Relaxed structures from a DFT study of these cases:
- a 2-atom Co cluster on Si(100)-(2×1), with one H on each dimer atom
- a single Co adatom on Si(100)-(2×1), with one H on each dimer atom
- a 3-atom Co cluster on Si(100)-(2×1), with one H on each dimer atom

They can include metastable forms and reference structures, such as a clean host or a free molecule. Learned potentials proposed many of the starting structures, and made any amorphous part.

A clean slab (H24Si56), relaxed in r2SCAN+rVV10 with the first 32 atoms held:
80
Lattice="10.8715 0 0 0 10.8715 0 0 0 28.8" pbc="T T F"
H 0.804 0.807 2.006
H 6.238 0.805 2
H 1.911 1.913 2.006
H 7.349 1.916 2
H 3.522 3.525 2.006
H 8.956 3.523 2
H 4.629 4.631 2.006
H 10.066 4.633 2
H 0.802 6.241 2
H 6.24 6.243 2.006
H 7.347 7.349 2.006
H 1.913 7.351 2
H 3.52 8.959 2
H 8.958 8.961 2.006
H 4.631 10.069 2
H 10.064 10.067 2.006
Si 5.434 0.001 2.928
Si 10.87 0.001 2.928
Si 2.716 2.719 2.928
Si 8.152 2.719 2.928
Si 5.434 5.437 2.928
Si 10.87 5.437 2.928
Si 2.716 8.155 2.928
Si 8.152 8.155 2.928
Si 4.075 1.36 4.287
Si 9.511 1.36 4.287
Si 1.358 4.078 4.287
Si 6.793 4.078 4.287
Si 4.075 6.796 4.287
Si 9.511 6.796 4.287
Si 1.358 9.514 4.287
Si 6.793 9.514 4.287
Si 8.129 0.025 5.643
Si 5.458 2.696 5.643
Si 10.847 2.743 5.643
Si 8.176 5.414 5.643
Si 2.693 5.46 5.643
Si 0.022 8.132 5.643
Si 5.411 8.178 5.643
Si 2.74 10.85 5.643
Si 1.358 1.36 6.917
Si 4.075 4.078 6.917
Si 6.793 6.796 6.917
Si 9.511 9.514 6.917
Si 6.793 1.36 7.084
Si 9.511 4.078 7.084
Si 1.358 6.796 7.084
Si 4.075 9.514 7.084
Si 10.87 0.001 8.232
Si 2.716 2.719 8.232
Si 5.434 5.437 8.232
Si 8.152 8.155 8.232
Si 5.434 0.001 8.486
Si 8.152 2.719 8.486
Si 10.87 5.437 8.486
Si 2.716 8.155 8.486
Si 9.588 1.283 9.725
Si 3.998 1.437 9.725
Si 1.435 4.001 9.725
Si 6.716 4.155 9.725
Si 4.153 6.719 9.725
Si 9.434 6.873 9.725
Si 6.87 9.437 9.725
Si 1.28 9.591 9.725
Si 2.209 0.509 10.945
Si 0.506 2.212 10.945
Si 4.927 3.227 10.945
Si 3.224 4.93 10.945
Si 7.645 5.944 10.945
Si 5.942 7.648 10.945
Si 10.363 8.662 10.945
Si 8.66 10.366 10.945
H 2.587 0.13 12.339
H 0.128 2.59 12.339
H 5.305 2.848 12.339
H 2.845 5.308 12.339
H 8.023 5.566 12.339
H 5.563 8.026 12.339
H 10.741 8.284 12.339
H 8.281 10.744 12.339

A slab (CoH24Si56, net moment 1 μB), relaxed in r2SCAN+rVV10 with the first 32 atoms held:
81
Lattice="10.8715 0 0 0 10.8715 0 0 0 28.8" pbc="T T F"
H 0.804 0.807 2.006
H 6.238 0.805 2
H 1.911 1.913 2.006
H 7.349 1.916 2
H 3.522 3.525 2.006
H 8.956 3.523 2
H 4.629 4.631 2.006
H 10.066 4.633 2
H 0.802 6.241 2
H 6.24 6.243 2.006
H 7.347 7.349 2.006
H 1.913 7.351 2
H 3.52 8.959 2
H 8.958 8.961 2.006
H 4.631 10.069 2
H 10.064 10.067 2.006
Si -0.001 0.001 2.928
Si 5.434 0.001 2.928
Si 2.716 2.719 2.928
Si 8.152 2.719 2.928
Si -0.001 5.437 2.928
Si 5.434 5.437 2.928
Si 2.716 8.155 2.928
Si 8.152 8.155 2.928
Si 4.076 1.36 4.287
Si 9.511 1.36 4.287
Si 1.358 4.078 4.287
Si 6.793 4.078 4.287
Si 4.076 6.796 4.287
Si 9.511 6.796 4.287
Si 1.358 9.514 4.287
Si 6.793 9.514 4.287
Si 8.124 0.03 5.639
Si 5.45 2.706 5.638
Si 8.177 5.412 5.637
Si 2.688 5.465 5.638
Si 0.012 8.139 5.638
Si 2.746 10.844 5.649
Si 10.861 2.728 5.657
Si 5.417 8.173 5.652
Si 1.369 1.349 6.937
Si 4.066 4.081 6.912
Si 6.802 6.787 6.932
Si 9.508 9.524 6.912
Si 6.779 1.366 7.069
Si 9.518 4.072 7.062
Si 1.352 6.81 7.069
Si 4.08 9.509 7.097
Si 2.734 2.713 8.244
Si 5.42 5.428 8.236
Si 8.162 8.169 8.237
Si 0.005 10.855 8.244
Si 5.441 0.008 8.49
Si 8.139 2.659 8.488
Si 0.059 5.45 8.488
Si 2.709 8.148 8.49
Co 8.796 4.793 9.209
Si 9.589 1.256 9.735
Si 4.008 1.435 9.744
Si 1.462 4 9.735
Si 6.654 4.111 9.743
Si 4.143 6.711 9.727
Si 9.478 6.935 9.743
Si 6.878 9.446 9.727
Si 1.283 9.581 9.744
Si 2.207 0.51 10.944
Si 0.503 2.215 10.939
Si 5.948 7.641 10.91
Si 4.918 3.204 11.008
Si 3.236 4.925 10.973
Si 7.635 5.954 10.963
Si 10.385 8.671 11.008
Si 8.664 10.353 10.973
H 2.575 0.142 12.344
H 0.126 2.592 12.334
H 5.609 7.981 12.324
H 5.307 2.822 12.396
H 2.845 5.319 12.359
H 8.002 5.587 12.36
H 10.768 8.283 12.396
H 8.271 10.744 12.358

A slab (CoH24Si56, net moment 1 μB), relaxed in r2SCAN+rVV10 with the first 32 atoms held:
81
Lattice="10.8715 0 0 0 10.8715 0 0 0 28.8" pbc="T T F"
H 0.804 0.807 2.006
H 6.238 0.805 2
H 1.911 1.913 2.006
H 7.349 1.916 2
H 3.522 3.525 2.006
H 8.956 3.523 2
H 4.629 4.631 2.006
H 10.066 4.633 2
H 0.802 6.241 2
H 6.24 6.243 2.006
H 7.347 7.349 2.006
H 1.913 7.351 2
H 3.52 8.959 2
H 8.958 8.961 2.006
H 4.631 10.069 2
H 10.064 10.067 2.006
Si -0.001 0.001 2.928
Si 5.434 0.001 2.928
Si 2.716 2.719 2.928
Si 8.152 2.719 2.928
Si -0.001 5.437 2.928
Si 5.434 5.437 2.928
Si 2.716 8.155 2.928
Si 8.152 8.155 2.928
Si 4.076 1.36 4.287
Si 9.511 1.36 4.287
Si 1.358 4.078 4.287
Si 6.793 4.078 4.287
Si 4.076 6.796 4.287
Si 9.511 6.796 4.287
Si 1.358 9.514 4.287
Si 6.793 9.514 4.287
Si 8.14 0.021 5.643
Si 5.459 2.697 5.645
Si 10.846 2.741 5.644
Si 8.165 5.418 5.643
Si 2.695 5.462 5.645
Si 0.018 8.143 5.643
Si 5.415 8.167 5.643
Si 2.739 10.848 5.645
Si 1.366 1.368 6.915
Si 4.067 4.07 6.915
Si 6.784 6.786 6.936
Si 9.521 9.523 6.936
Si 6.818 1.369 7.078
Si 9.487 4.069 7.077
Si 1.366 6.82 7.077
Si 4.067 9.489 7.078
Si 0.018 0.021 8.244
Si 2.716 2.719 8.218
Si 5.415 5.417 8.244
Si 8.152 8.155 8.234
Si 10.804 5.503 8.438
Si 5.501 10.807 8.438
Si 8.152 2.719 8.52
Si 2.716 8.155 8.519
Si 4.118 1.317 9.68
Si 1.315 4.121 9.679
Si 9.413 6.894 9.748
Si 6.892 9.415 9.748
Si 9.639 1.312 9.752
Si 6.665 4.126 9.752
Si 4.124 6.668 9.752
Si 1.309 9.642 9.752
Co 2.717 2.719 10.457
Si 7.623 5.926 10.955
Si 5.924 7.626 10.955
Si 10.381 8.684 10.955
Si 8.681 10.384 10.955
Si 2.244 0.515 11.068
Si 0.512 2.247 11.068
Si 4.921 3.192 11.068
Si 3.189 4.923 11.068
H 8.013 5.554 12.347
H 5.551 8.016 12.347
H 10.753 8.294 12.347
H 8.291 10.756 12.347
H 2.616 0.01 12.42
H 0.008 2.619 12.42
H 5.425 2.819 12.42
H 2.816 5.428 12.42

A clean slab (H24Si56), relaxed in PBEsol with the first 32 atoms held:
80
Lattice="10.8715 0 0 0 10.8715 0 0 0 28.8" pbc="T T F"
H 0.804 0.807 2.006
H 6.238 0.805 2
H 1.911 1.913 2.006
H 7.349 1.916 2
H 3.522 3.525 2.006
H 8.956 3.523 2
H 4.629 4.631 2.006
H 10.067 4.633 2
H 0.802 6.241 2
H 6.24 6.243 2.006
H 7.347 7.349 2.006
H 1.913 7.351 2
H 3.52 8.959 2
H 8.958 8.961 2.006
H 4.631 10.069 2
H 10.065 10.067 2.006
Si 5.434 0.001 2.928
Si 10.87 0.001 2.928
Si 2.716 2.719 2.928
Si 8.152 2.719 2.928
Si 5.434 5.437 2.928
Si 10.87 5.437 2.928
Si 2.716 8.155 2.928
Si 8.152 8.155 2.928
Si 4.075 1.36 4.287
Si 9.511 1.36 4.287
Si 1.358 4.078 4.287
Si 6.793 4.078 4.287
Si 4.075 6.796 4.287
Si 9.511 6.796 4.287
Si 1.358 9.514 4.287
Si 6.793 9.514 4.287
Si 8.128 0.026 5.64
Si 5.459 2.694 5.64
Si 10.845 2.744 5.64
Si 8.177 5.412 5.64
Si 2.692 5.462 5.64
Si 0.023 8.13 5.64
Si 5.41 8.18 5.64
Si 2.741 10.848 5.64
Si 1.358 1.36 6.909
Si 4.075 4.078 6.909
Si 6.793 6.796 6.909
Si 9.511 9.514 6.909
Si 6.793 1.36 7.079
Si 9.511 4.078 7.079
Si 1.358 6.796 7.079
Si 4.075 9.514 7.079
Si 10.87 0.001 8.222
Si 2.716 2.719 8.222
Si 5.434 5.437 8.222
Si 8.152 8.155 8.222
Si 5.434 0.001 8.475
Si 8.152 2.719 8.475
Si 10.87 5.437 8.475
Si 2.716 8.155 8.475
Si 9.588 1.284 9.71
Si 3.999 1.437 9.71
Si 1.434 4.002 9.71
Si 6.717 4.155 9.71
Si 4.152 6.719 9.71
Si 9.435 6.872 9.71
Si 6.87 9.437 9.71
Si 1.281 9.59 9.71
Si 2.206 0.512 10.921
Si 0.509 2.208 10.921
Si 4.924 3.23 10.921
Si 3.227 4.926 10.921
Si 7.641 5.948 10.921
Si 5.945 7.644 10.921
Si 10.359 8.666 10.921
Si 8.663 10.362 10.921
H 2.581 0.137 12.33
H 0.135 2.583 12.33
H 5.298 2.855 12.33
H 2.852 5.301 12.33
H 8.016 5.573 12.33
H 5.57 8.019 12.33
H 10.734 8.291 12.33
H 8.288 10.737 12.33

A slab (CoH24Si56), relaxed in PBEsol with the first 32 atoms held:
81
Lattice="10.8715 0 0 0 10.8715 0 0 0 28.8" pbc="T T F"
H 0.804 0.807 2.006
H 6.238 0.805 2
H 1.911 1.913 2.006
H 7.349 1.916 2
H 3.522 3.525 2.006
H 8.956 3.523 2
H 4.629 4.631 2.006
H 10.066 4.633 2
H 0.802 6.241 2
H 6.24 6.243 2.006
H 7.347 7.349 2.006
H 1.913 7.351 2
H 3.52 8.959 2
H 8.958 8.961 2.006
H 4.631 10.069 2
H 10.064 10.067 2.006
Si -0.001 0.001 2.928
Si 5.434 0.001 2.928
Si 2.716 2.719 2.928
Si 8.152 2.719 2.928
Si -0.001 5.437 2.928
Si 5.434 5.437 2.928
Si 2.716 8.155 2.928
Si 8.152 8.155 2.928
Si 4.076 1.36 4.287
Si 9.511 1.36 4.287
Si 1.358 4.078 4.287
Si 6.793 4.078 4.287
Si 4.076 6.796 4.287
Si 9.511 6.796 4.287
Si 1.358 9.514 4.287
Si 6.793 9.514 4.287
Si 8.139 0.021 5.64
Si 5.461 2.696 5.642
Si 10.844 2.742 5.642
Si 8.165 5.417 5.64
Si 2.694 5.463 5.642
Si 0.019 8.142 5.64
Si 5.414 8.168 5.64
Si 2.74 10.847 5.642
Si 1.367 1.37 6.906
Si 4.066 4.068 6.906
Si 6.783 6.785 6.931
Si 9.522 9.524 6.931
Si 6.82 1.37 7.073
Si 9.485 4.068 7.072
Si 1.367 6.822 7.072
Si 4.066 9.487 7.072
Si 0.021 0.023 8.234
Si 2.716 2.719 8.21
Si 5.412 5.415 8.234
Si 8.152 8.155 8.226
Si 10.8 5.507 8.43
Si 5.505 10.802 8.43
Si 8.152 2.719 8.516
Si 2.716 8.155 8.515
Si 4.12 1.316 9.656
Si 9.649 1.321 9.739
Si 1.313 4.122 9.656
Si 6.656 4.117 9.739
Si 4.115 6.658 9.739
Si 9.411 6.896 9.739
Si 6.894 9.413 9.739
Si 1.318 9.651 9.739
Co 2.717 2.719 10.452
Si 7.614 5.925 10.937
Si 5.922 7.616 10.937
Si 10.382 8.694 10.937
Si 8.691 10.385 10.937
Si 2.249 0.528 11.057
Si 0.526 2.252 11.057
Si 4.907 3.186 11.057
Si 3.184 4.91 11.056
H 8.002 5.555 12.343
H 5.553 8.004 12.343
H 10.752 8.305 12.343
H 8.303 10.755 12.343
H 2.62 0.01 12.418
H 0.008 2.623 12.418
H 5.425 2.815 12.418
H 2.812 5.428 12.418

A clean slab (H24Si56), relaxed in rev-vdW-DF2 with the first 32 atoms held:
80
Lattice="10.8715 0 0 0 10.8715 0 0 0 28.8" pbc="T T F"
H 0.804 0.807 2.006
H 6.238 0.805 2
H 1.911 1.913 2.006
H 7.349 1.916 2
H 3.522 3.525 2.006
H 8.956 3.523 2
H 4.629 4.631 2.006
H 10.066 4.633 2
H 0.802 6.241 2
H 6.24 6.243 2.006
H 7.347 7.349 2.006
H 1.913 7.351 2
H 3.52 8.959 2
H 8.958 8.961 2.006
H 4.631 10.069 2
H 10.064 10.067 2.006
Si 5.434 0.001 2.928
Si 10.87 0.001 2.928
Si 2.716 2.719 2.928
Si 8.152 2.719 2.928
Si 5.434 5.437 2.928
Si 10.87 5.437 2.928
Si 2.716 8.155 2.928
Si 8.152 8.155 2.928
Si 4.075 1.36 4.287
Si 9.511 1.36 4.287
Si 1.358 4.078 4.287
Si 6.793 4.078 4.287
Si 4.075 6.796 4.287
Si 9.511 6.796 4.287
Si 1.358 9.514 4.287
Si 6.793 9.514 4.287
Si 8.13 0.024 5.653
Si 5.457 2.696 5.653
Si 10.848 2.742 5.653
Si 8.175 5.414 5.653
Si 2.694 5.46 5.653
Si 0.021 8.132 5.653
Si 5.412 8.178 5.653
Si 2.739 10.85 5.653
Si 1.358 1.36 6.937
Si 4.075 4.078 6.937
Si 6.793 6.796 6.937
Si 9.511 9.514 6.937
Si 6.793 1.36 7.101
Si 9.511 4.078 7.101
Si 1.358 6.796 7.101
Si 4.075 9.514 7.101
Si 10.87 0.001 8.261
Si 2.716 2.719 8.261
Si 5.434 5.437 8.261
Si 8.152 8.155 8.261
Si 5.434 0.001 8.51
Si 8.152 2.719 8.51
Si 10.87 5.437 8.51
Si 2.716 8.155 8.51
Si 9.587 1.285 9.761
Si 4 1.436 9.761
Si 1.433 4.003 9.761
Si 6.718 4.154 9.761
Si 4.151 6.72 9.761
Si 9.436 6.872 9.761
Si 6.869 9.438 9.761
Si 1.282 9.589 9.761
Si 2.212 0.506 10.989
Si 0.503 2.215 10.989
Si 4.93 3.224 10.989
Si 3.221 4.932 10.989
Si 7.648 5.942 10.989
Si 5.939 7.65 10.989
Si 10.366 8.66 10.989
Si 8.657 10.368 10.989
H 2.597 0.121 12.391
H 0.119 2.599 12.391
H 5.314 2.839 12.391
H 2.836 5.317 12.391
H 8.032 5.557 12.391
H 5.554 8.035 12.391
H 10.75 8.275 12.391
H 8.272 10.753 12.391

A slab (CoH24Si56), relaxed in rev-vdW-DF2 with the first 32 atoms held:
81
Lattice="10.8715 0 0 0 10.8715 0 0 0 28.8" pbc="T T F"
H 0.804 0.807 2.006
H 6.238 0.805 2
H 1.911 1.913 2.006
H 7.349 1.916 2
H 3.522 3.525 2.006
H 8.956 3.523 2
H 4.629 4.631 2.006
H 10.066 4.633 2
H 0.802 6.241 2
H 6.24 6.243 2.006
H 7.347 7.349 2.006
H 1.913 7.351 2
H 3.52 8.959 2
H 8.958 8.961 2.006
H 4.631 10.069 2
H 10.064 10.067 2.006
Si -0.001 0.001 2.928
Si 5.434 0.001 2.928
Si 2.716 2.719 2.928
Si 8.152 2.719 2.928
Si -0.001 5.437 2.928
Si 5.434 5.437 2.928
Si 2.716 8.155 2.928
Si 8.152 8.155 2.928
Si 4.076 1.36 4.287
Si 9.511 1.36 4.287
Si 1.358 4.078 4.287
Si 6.793 4.078 4.287
Si 4.076 6.796 4.287
Si 9.511 6.796 4.287
Si 1.358 9.514 4.287
Si 6.793 9.514 4.287
Si 8.141 0.02 5.653
Si 5.458 2.699 5.656
Si 10.847 2.739 5.655
Si 8.164 5.418 5.653
Si 2.697 5.46 5.655
Si 0.017 8.144 5.653
Si 5.416 8.166 5.653
Si 2.737 10.85 5.655
Si 1.368 1.371 6.938
Si 4.065 4.067 6.939
Si 6.783 6.785 6.958
Si 9.522 9.524 6.958
Si 6.819 1.37 7.093
Si 9.486 4.069 7.093
Si 1.367 6.822 7.092
Si 4.066 9.488 7.093
Si 0.02 0.023 8.274
Si 2.716 2.719 8.255
Si 5.413 5.415 8.274
Si 8.152 8.155 8.264
Si 8.152 2.719 8.547
Si 10.802 5.505 8.462
Si 2.716 8.155 8.547
Si 5.502 10.805 8.462
Si 4.124 1.312 9.715
Si 1.309 4.127 9.715
Si 9.642 1.319 9.788
Si 6.662 4.12 9.788
Si 4.117 6.665 9.788
Si 9.414 6.893 9.785
Si 6.891 9.416 9.785
Si 1.316 9.645 9.788
Co 2.716 2.719 10.513
Si 7.623 5.922 11.005
Si 5.919 7.626 11.005
Si 10.385 8.684 11.005
Si 8.681 10.388 11.005
Si 2.25 0.514 11.123
Si 0.512 2.253 11.123
Si 4.921 3.186 11.123
Si 3.183 4.924 11.123
H 8.021 5.543 12.403
H 5.54 8.024 12.403
H 10.764 8.286 12.403
H 8.284 10.767 12.403
H 10.86 2.629 12.479
H 5.444 2.809 12.479
H 2.806 5.447 12.479
H 2.626 10.863 12.479

A slab (Co2H24Si56, net moment 2 μB), relaxed in r2SCAN+rVV10 with the first 32 atoms held:
82
Lattice="10.8715 0 0 0 10.8715 0 0 0 28.8" pbc="T T F"
H 0.804 0.807 2.006
H 6.238 0.805 2
H 1.911 1.913 2.006
H 7.349 1.916 2
H 3.522 3.525 2.006
H 8.956 3.523 2
H 4.629 4.631 2.006
H 10.066 4.633 2
H 0.802 6.241 2
H 6.24 6.243 2.006
H 7.347 7.349 2.006
H 1.913 7.351 2
H 3.52 8.959 2
H 8.958 8.961 2.006
H 4.631 10.069 2
H 10.064 10.067 2.006
Si -0.001 0.001 2.928
Si 5.434 0.001 2.928
Si 2.716 2.719 2.928
Si 8.152 2.719 2.928
Si -0.001 5.437 2.928
Si 5.434 5.437 2.928
Si 2.716 8.155 2.928
Si 8.152 8.155 2.928
Si 4.076 1.36 4.287
Si 9.511 1.36 4.287
Si 1.358 4.078 4.287
Si 6.793 4.078 4.287
Si 4.076 6.796 4.287
Si 9.511 6.796 4.287
Si 1.358 9.514 4.287
Si 6.793 9.514 4.287
Si 8.124 0.02 5.64
Si 5.453 2.692 5.64
Si 2.698 5.465 5.64
Si 0.026 8.137 5.639
Si 5.422 8.167 5.64
Si 2.73 10.86 5.642
Si 10.847 2.742 5.655
Si 8.175 5.414 5.656
Si 1.358 1.36 6.946
Si 4.075 4.078 6.91
Si 6.793 6.796 6.946
Si 9.511 9.514 6.91
Si 4.077 9.512 7.037
Si 6.771 1.339 7.077
Si 9.511 4.078 7.103
Si 1.379 6.818 7.076
Si 10.839 0.003 8.248
Si 2.715 2.75 8.248
Si 5.435 5.407 8.248
Si 8.183 8.154 8.248
Si 5.462 0.026 8.539
Si 8.13 2.698 8.481
Si 0.02 5.459 8.481
Si 2.691 8.127 8.539
Co 4.892 8.697 9.155
Co 3.265 10.324 9.17
Si 9.563 1.285 9.74
Si 1.433 4.026 9.74
Si 6.718 4.131 9.739
Si 9.458 6.872 9.739
Si 3.993 1.522 9.791
Si 4.155 6.635 9.79
Si 6.954 9.434 9.79
Si 1.196 9.596 9.791
Si 0.48 2.238 10.929
Si 7.668 5.922 10.929
Si 2.164 0.554 11.025
Si 4.948 3.249 11.033
Si 3.203 4.908 11.033
Si 5.984 7.606 11.02
Si 10.34 8.641 11.033
Si 8.681 10.386 11.033
H 0.111 2.607 12.328
H 8.037 5.553 12.329
H 2.548 0.17 12.411
H 5.349 2.852 12.414
H 2.802 5.304 12.415
H 5.599 7.99 12.406
H 10.738 8.24 12.414
H 8.286 10.787 12.415

A slab (Co2H24Si56, net moment 2 μB), relaxed in PBEsol with the first 32 atoms held:
82
Lattice="10.8715 0 0 0 10.8715 0 0 0 28.8" pbc="T T F"
H 0.804 0.807 2.006
H 6.238 0.805 2
H 1.911 1.913 2.006
H 7.349 1.916 2
H 3.522 3.525 2.006
H 8.956 3.523 2
H 4.629 4.631 2.006
H 10.066 4.633 2
H 0.802 6.241 2
H 6.24 6.243 2.006
H 7.347 7.349 2.006
H 1.913 7.351 2
H 3.52 8.959 2
H 8.958 8.961 2.006
H 4.631 10.069 2
H 10.064 10.067 2.006
Si -0.001 0.001 2.928
Si 5.434 0.001 2.928
Si 2.716 2.719 2.928
Si 8.152 2.719 2.928
Si -0.001 5.437 2.928
Si 5.434 5.437 2.928
Si 2.716 8.155 2.928
Si 8.152 8.155 2.928
Si 4.076 1.36 4.287
Si 9.511 1.36 4.287
Si 1.358 4.078 4.287
Si 6.793 4.078 4.287
Si 4.076 6.796 4.287
Si 9.511 6.796 4.287
Si 1.358 9.514 4.287
Si 6.793 9.514 4.287
Si 8.122 0.022 5.633
Si 5.456 2.689 5.633
Si 2.696 5.467 5.633
Si 0.029 8.134 5.633
Si 5.418 8.171 5.645
Si 2.734 10.856 5.645
Si 10.848 2.742 5.655
Si 8.175 5.415 5.656
Si 1.361 1.357 6.945
Si 4.076 4.078 6.893
Si 6.79 6.799 6.946
Si 9.511 9.514 6.892
Si 6.763 1.33 7.069
Si 9.511 4.078 7.102
Si 1.388 6.826 7.069
Si 4.076 9.513 7.057
Si 2.72 2.754 8.234
Si 5.431 5.402 8.234
Si 8.187 8.159 8.234
Si 10.835 10.87 8.234
Si 8.126 2.692 8.48
Si 0.025 5.464 8.48
Si 5.467 0.034 8.561
Si 2.683 8.123 8.56
Co 4.901 8.689 9.172
Co 3.247 10.342 9.167
Si 9.565 1.279 9.73
Si 1.439 4.024 9.73
Si 6.712 4.132 9.73
Si 9.457 6.877 9.729
Si 4.017 1.533 9.756
Si 4.133 6.624 9.756
Si 6.965 9.456 9.756
Si 1.185 9.572 9.756
Si 0.504 2.214 10.902
Si 7.647 5.942 10.901
Si 2.182 0.536 10.972
Si 4.943 3.255 11.024
Si 3.208 4.902 11.024
Si 5.969 7.62 10.972
Si 10.335 8.646 11.024
Si 8.687 10.382 11.024
H 0.148 2.57 12.321
H 8.003 5.587 12.321
H 2.553 0.165 12.379
H 5.343 2.854 12.418
H 2.807 5.302 12.418
H 5.599 7.989 12.38
H 10.736 8.246 12.417
H 8.287 10.782 12.418

A slab (Co2H24Si56, net moment 2 μB), relaxed in rev-vdW-DF2 with the first 32 atoms held:
82
Lattice="10.8715 0 0 0 10.8715 0 0 0 28.8" pbc="T T F"
H 0.804 0.807 2.006
H 6.238 0.805 2
H 1.911 1.913 2.006
H 7.349 1.916 2
H 3.522 3.525 2.006
H 8.956 3.523 2
H 4.629 4.631 2.006
H 10.066 4.633 2
H 0.802 6.241 2
H 6.24 6.243 2.006
H 7.347 7.349 2.006
H 1.913 7.351 2
H 3.52 8.959 2
H 8.958 8.961 2.006
H 4.631 10.069 2
H 10.064 10.067 2.006
Si -0.001 0.001 2.928
Si 5.434 0.001 2.928
Si 2.716 2.719 2.928
Si 8.152 2.719 2.928
Si -0.001 5.437 2.928
Si 5.434 5.437 2.928
Si 2.716 8.155 2.928
Si 8.152 8.155 2.928
Si 4.076 1.36 4.287
Si 9.511 1.36 4.287
Si 1.358 4.078 4.287
Si 6.793 4.078 4.287
Si 4.076 6.796 4.287
Si 9.511 6.796 4.287
Si 1.358 9.514 4.287
Si 6.793 9.514 4.287
Si 8.125 0.02 5.646
Si 5.453 2.692 5.646
Si 2.698 5.464 5.646
Si 0.026 8.136 5.646
Si 10.85 2.739 5.67
Si 8.172 5.417 5.67
Si 5.419 8.171 5.66
Si 2.733 10.857 5.659
Si 4.076 4.078 6.923
Si 9.511 9.514 6.923
Si 1.361 1.356 6.975
Si 6.79 6.8 6.975
Si 6.769 1.336 7.087
Si 9.511 4.078 7.123
Si 1.382 6.82 7.086
Si 4.075 9.514 7.084
Si 2.722 2.754 8.276
Si 5.429 5.402 8.276
Si 8.187 8.16 8.276
Si 10.836 10.868 8.276
Si 8.128 2.694 8.517
Si 0.023 5.461 8.516
Si 5.478 0.045 8.592
Si 2.673 8.111 8.592
Co 4.905 8.685 9.221
Co 3.245 10.344 9.219
Si 9.566 1.28 9.782
Si 4.024 1.535 9.809
Si 1.438 4.024 9.782
Si 6.713 4.132 9.783
Si 4.128 6.621 9.81
Si 9.457 6.876 9.782
Si 6.968 9.462 9.81
Si 1.183 9.566 9.809
Si 2.184 0.534 11.049
Si 0.496 2.221 10.974
Si 7.655 5.934 10.974
Si 5.967 7.622 11.049
Si 4.95 3.249 11.096
Si 3.201 4.907 11.096
Si 10.341 8.639 11.096
Si 8.682 10.388 11.096
H 2.565 0.153 12.448
H 0.128 2.59 12.385
H 8.023 5.566 12.385
H 5.587 8.002 12.449
H 5.361 2.837 12.481
H 2.79 5.319 12.481
H 10.753 8.228 12.481
H 8.271 10.799 12.481

A slab (Co3H24Si56, net moment 3 μB), relaxed in r2SCAN+rVV10 with the first 32 atoms held:
83
Lattice="10.8715 0 0 0 10.8715 0 0 0 28.8" pbc="T T F"
H 0.804 0.807 2.006
H 6.238 0.805 2
H 1.911 1.913 2.006
H 7.349 1.916 2
H 3.522 3.525 2.006
H 8.956 3.523 2
H 4.629 4.631 2.006
H 10.066 4.633 2
H 0.802 6.241 2
H 6.24 6.243 2.006
H 7.347 7.349 2.006
H 1.913 7.351 2
H 3.52 8.959 2
H 8.958 8.961 2.006
H 4.631 10.069 2
H 10.064 10.067 2.006
Si -0.001 0.001 2.928
Si 5.434 0.001 2.928
Si 2.716 2.719 2.928
Si 8.152 2.719 2.928
Si -0.001 5.437 2.928
Si 5.434 5.437 2.928
Si 2.716 8.155 2.928
Si 8.152 8.155 2.928
Si 4.076 1.36 4.287
Si 9.511 1.36 4.287
Si 1.358 4.078 4.287
Si 6.793 4.078 4.287
Si 4.076 6.796 4.287
Si 9.511 6.796 4.287
Si 1.358 9.514 4.287
Si 6.793 9.514 4.287
Si 2.726 0 5.646
Si 8.133 0.02 5.634
Si 5.461 2.684 5.633
Si 10.839 2.747 5.647
Si 8.161 5.438 5.641
Si 0.019 8.125 5.635
Si 2.736 5.434 5.657
Si 5.392 8.186 5.654
Si 1.359 1.389 6.943
Si 6.786 6.804 6.936
Si 9.518 9.522 6.905
Si 4.153 4.077 6.96
Si 1.367 6.775 7.049
Si 6.775 1.331 7.062
Si 9.483 4.102 7.066
Si 4.064 9.549 7.089
Si 8.116 8.21 8.218
Si 0.004 10.858 8.228
Si 2.731 2.758 8.253
Si 5.583 5.346 8.316
Si 2.677 8.177 8.437
Si 5.415 0.02 8.524
Si 8.036 2.678 8.498
Si 10.869 5.524 8.505
Co 7.887 4.953 9.107
Co 10.09 3.482 9.289
Si 9.541 1.222 9.7
Si 4.1 6.809 9.694
Si 9.338 6.884 9.686
Si 1.227 9.547 9.737
Si 3.959 1.463 9.76
Si 1.488 4.063 9.764
Si 6.823 9.416 9.762
Co 5.516 5.258 10.505
Si 7.02 3.548 10.56
Si 2.144 0.504 10.911
Si 0.472 2.217 10.955
Si 5.848 7.667 11.047
Si 10.281 8.636 10.966
Si 8.608 10.363 10.986
Si 3.181 5.099 11.054
Si 4.787 3.181 11.178
Si 7.574 5.95 11.158
H 2.48 0.186 12.331
H 10.675 8.22 12.344
H 0.099 2.56 12.357
H 2.679 5.546 12.385
H 5.39 8.159 12.378
H 8.241 10.761 12.376
H 8.256 5.849 12.476
H 4.797 2.708 12.593
